Relaxed surfaces of HfW2O8 (P213)

Miller indices refer to the conventional cell with roughly a = 9.3 Å. A slab's termination, or an adsorbate's site, needn't be the most stable one. Unless it was free, the lattice is the bulk crystal's, which may come from another functional.

A (100) slab (8 Hf, 64 O and 16 W atoms), relaxed in r2SCAN:
88
Lattice="9.1712 0 0 0 9.1712 0 0 0 34.1605" pbc="T T F"
O 8.475 3.918 7.084
O 3.337 6.594 7.666
O 1.092 5.498 8.528
W 8.958 4.343 8.659
W 3.172 6.03 9.262
O 0.64 2.926 9.462
O 7.579 5.23 9.524
O 3.112 4.18 9.577
O 4.901 6.364 9.872
O 7.018 2.348 10.089
O 2.239 7.125 10.316
Hf 2.359 2.524 10.411
O 1.792 0.558 10.497
Hf 6.752 6.778 10.456
O 4.287 1.773 10.623
O 8.713 7.525 10.599
O 6.265 8.798 10.596
W 5.988 1.356 11.027
W 0.866 8.447 11.422
O 1.695 3.02 12.214
O 6.505 6.164 12.302
O 9.061 0.353 12.355
O 4.383 4.407 12.369
O 6.275 1.674 12.786
O 1.655 7.595 12.867
W 5.296 5.372 13.447
W 1.161 3.287 13.918
O 8.613 2.867 14.139
O 4.002 6.414 14.162
O 1.441 5.004 14.275
O 6.017 4.102 14.497
Hf 6.712 2.18 14.737
Hf 2.09 6.958 14.705
O 6.585 6.687 14.898
O 2.143 2.309 14.951
O 7.307 0.259 15.274
O 4.81 1.726 15.316
O 0.164 7.356 15.425
O 2.611 8.811 15.365
W 7.63 7.744 15.796
W 3.564 0.864 16.3
O 7.265 2.724 16.639
O 2.703 6.227 16.631
O 9.118 4.715 16.857
O 4.533 9.042 17.303
O 2.679 1.861 17.521
O 7.289 7.53 17.53
W 8.149 3.722 17.86
W 3.044 6.013 18.365
O 4.75 6.401 18.736
O 0.225 2.86 18.844
O 7.196 4.945 18.796
O 2.721 4.327 18.887
O 6.728 2.276 19.21
O 1.999 7.07 19.263
Hf 2.127 2.405 19.424
Hf 6.675 6.799 19.456
O 1.432 0.483 19.663
O 6.027 8.753 19.885
O 4.028 1.719 20.022
O 8.588 7.343 19.999
W 5.747 1.299 20.243
W 0.711 8.384 20.714
O 6.24 6.162 21.294
O 1.69 2.912 21.375
O 8.968 0.179 21.791
O 4.476 4.233 21.806
O 6.281 1.566 21.947
O 1.919 7.593 21.859
W 5.452 5.31 22.738
W 1.402 3.229 23.133
O 8.873 2.813 23.537
O 1.68 4.959 23.565
O 4.128 6.232 23.561
Hf 6.945 2.061 23.749
O 6.377 4.027 23.664
Hf 2.166 6.979 23.704
O 6.825 6.632 23.844
O 2.432 2.238 24.071
O 0.315 7.393 24.289
O 7.697 0.406 24.584
O 2.993 8.527 24.636
O 5.226 1.659 24.698
W 7.758 7.726 24.899
W 4.372 0.243 25.501
O 5.678 8.258 25.632
O 7.922 7.163 26.495
O 3.889 0.667 27.076

A (111) slab (8 Hf, 64 O and 16 W atoms), relaxed in r2SCAN with the first 39 atoms held:
88
Lattice="12.97 0 0 6.485 11.2323 0 0 0 27.4058" pbc="T T F"
O 12.91 5.712 11.578
O 14.538 8.324 11.578
O 11.462 8.428 11.578
O 14.785 3.63 12.164
O 8.721 7.845 12.164
O 15.404 10.989 12.164
O 7.42 2.27 12.28
O 4.741 3.671 12.28
O 7.294 5.291 12.28
O 11.981 3.242 12.795
O 17.142 8.755 12.795
O 9.787 10.468 12.795
W 8.419 1.117 13.212
W 3.242 3.383 13.212
W 7.794 6.733 13.212
O 12.97 7.488 13.616
O 3.242 1.749 13.79
O 9.834 1.934 13.79
O 6.378 7.55 13.79
O 7.491 0.499 14.611
W 11.786 3.061 14.587
O 3.171 4.495 14.611
O 8.792 6.238 14.611
W 17.396 8.677 14.587
W 9.727 10.727 14.587
O 6.485 3.744 14.807
O 13.185 3.868 15.158
O 9.727 9.112 15.158
O 15.998 9.484 15.158
O 1.675 0.107 15.258
O 12.04 1.397 15.258
W 12.97 7.488 15.349
O 5.74 9.729 15.258
O 4.751 0.141 15.355
O 10.473 4.044 15.355
O 4.232 7.048 15.355
O 14.397 6.582 15.932
O 11.472 6.705 15.932
O 13.041 9.177 15.932
O 4.329 1.196 7.63
O 9.77 3.15 7.63
O 5.357 6.885 7.63
O 0 0 8.372
W 4.266 1.214 9.332
W 9.785 3.087 9.332
W 5.404 6.931 9.332
O 12.97 7.488 9.492
O 9.825 1.423 9.809
O 2.805 2.012 9.809
O 6.825 7.797 9.809
O 5.689 2.19 9.997
O 8.229 3.832 9.997
O 11.351 3.896 9.971
O 5.537 5.211 9.997
O 16.89 7.882 9.971
O 10.669 10.686 9.971
W 0 0 10.063
O 13.052 1.716 10.643
O 7.931 10.304 10.643
O 17.928 10.445 10.643
Hf 6.485 3.744 10.98
Hf 12.912 3.684 11.173
W 12.97 7.488 11.189
Hf 16.293 9.34 11.173
Hf 9.705 9.44 11.173
Hf 16.146 5.581 16.343
Hf 9.73 5.691 16.343
Hf 13.033 11.192 16.343
W 6.485 3.744 16.508
Hf 0 0 16.59
O 6.457 1.983 16.968
O 4.974 4.649 16.968
O 8.024 4.601 16.968
O 13.327 1.79 17.539
O 14.949 4.442 17.457
O 9.342 7.297 17.457
O 7.857 10.029 17.539
O 17.727 10.646 17.539
O 14.619 10.726 17.457
O 11.872 4.431 17.646
O 16.166 8.066 17.646
O 10.871 9.967 17.646
W 13.375 3.575 18.019
W 9.379 9.094 18.019
W 16.156 9.795 18.019
O 13.48 3.572 19.712
O 9.324 9.005 19.712
O 16.106 9.887 19.712

A (110) slab (8 Hf, 64 O and 16 W atoms), relaxed in r2SCAN with the first 54 atoms held:
88
Lattice="9.1712 0 0 0 12.97 0 0 0 31.4257" pbc="T T F"
O 6.309 4.917 11.838
O 6.394 7.993 11.779
W 5.423 6.485 12.033
O 1.671 5.479 12.348
O 2.777 0.93 12.357
O 7.363 2.313 12.583
O 6.256 10.734 12.593
W 0.837 9.727 12.908
O 1.724 11.295 13.102
O 1.808 8.219 13.162
O 4.177 6.545 13.347
O 0.409 0.745 14.032
O 6.803 6.485 13.985
Hf 2.307 0 14.111
O 6.954 0.107 14.092
W 8.334 2.059 14.092
O 0.152 3.457 14.092
Hf 2.279 6.466 14.092
W 5.953 11.661 14.092
O 4.238 12.161 14.163
O 9.019 9.727 14.306
O 0.348 6.414 14.9
O 2.815 4.67 15.027
O 2.915 1.744 15.098
W 7.804 6.485 15.4
O 6.357 10.663 15.519
O 7.447 2.253 15.659
O 2.862 7.474 15.766
O 1.771 12.035 15.907
W 3.218 3.242 16.025
O 7.501 7.983 16.328
O 7.4 5.058 16.399
O 4.934 3.314 16.525
O 4.434 0 17.119
Hf 6.865 3.262 17.334
O 4.737 6.27 17.334
W 3.749 7.669 17.334
O 2.368 9.621 17.334
Hf 6.892 9.727 17.315
O 8.823 10.536 17.263
W 1.367 11.036 17.334
O 2.217 3.242 17.441
O 4.995 8.982 17.394
O 8.762 3.183 18.079
O 6.394 1.508 18.264
O 6.309 11.402 18.323
W 5.423 0 18.518
O 2.777 7.415 18.842
O 1.671 11.964 18.833
O 6.256 4.249 19.078
O 7.363 8.798 19.068
W 0.837 3.242 19.393
O 1.808 1.734 19.647
O 1.724 4.81 19.587
O 6.486 12.543 7.976
O 2.729 1.07 9.342
O 1.696 5.448 9.498
W 6.454 12.56 9.669
O 5.651 10.709 9.858
O 7.07 1.35 9.971
O 7.867 11.665 10.427
O 4.875 2.776 10.641
O 8.68 4.02 10.603
O 4.441 6.485 10.643
O 4.866 0.129 10.671
W 3.56 1.469 10.768
O 2.287 3.087 10.948
Hf 6.862 3.121 10.889
W 1.261 4.53 10.858
Hf 6.939 9.859 10.965
O 8.972 9.517 11.462
O 4.386 0.21 19.964
Hf 2.276 6.606 20.537
O 6.872 6.641 20.478
Hf 2.354 12.838 20.46
W 5.846 5.197 20.567
W 8.146 8.258 20.657
O 9.027 3.243 20.782
O 4.094 5.707 20.823
O 0.29 6.952 20.785
O 0.28 9.599 20.755
O 3.282 11.033 20.999
O 2.484 8.378 21.455
O 1.065 11.988 21.568
W 1.869 10.137 21.756
O 6.282 4.279 21.927
O 7.314 8.657 22.083
O 1.901 10.154 23.45
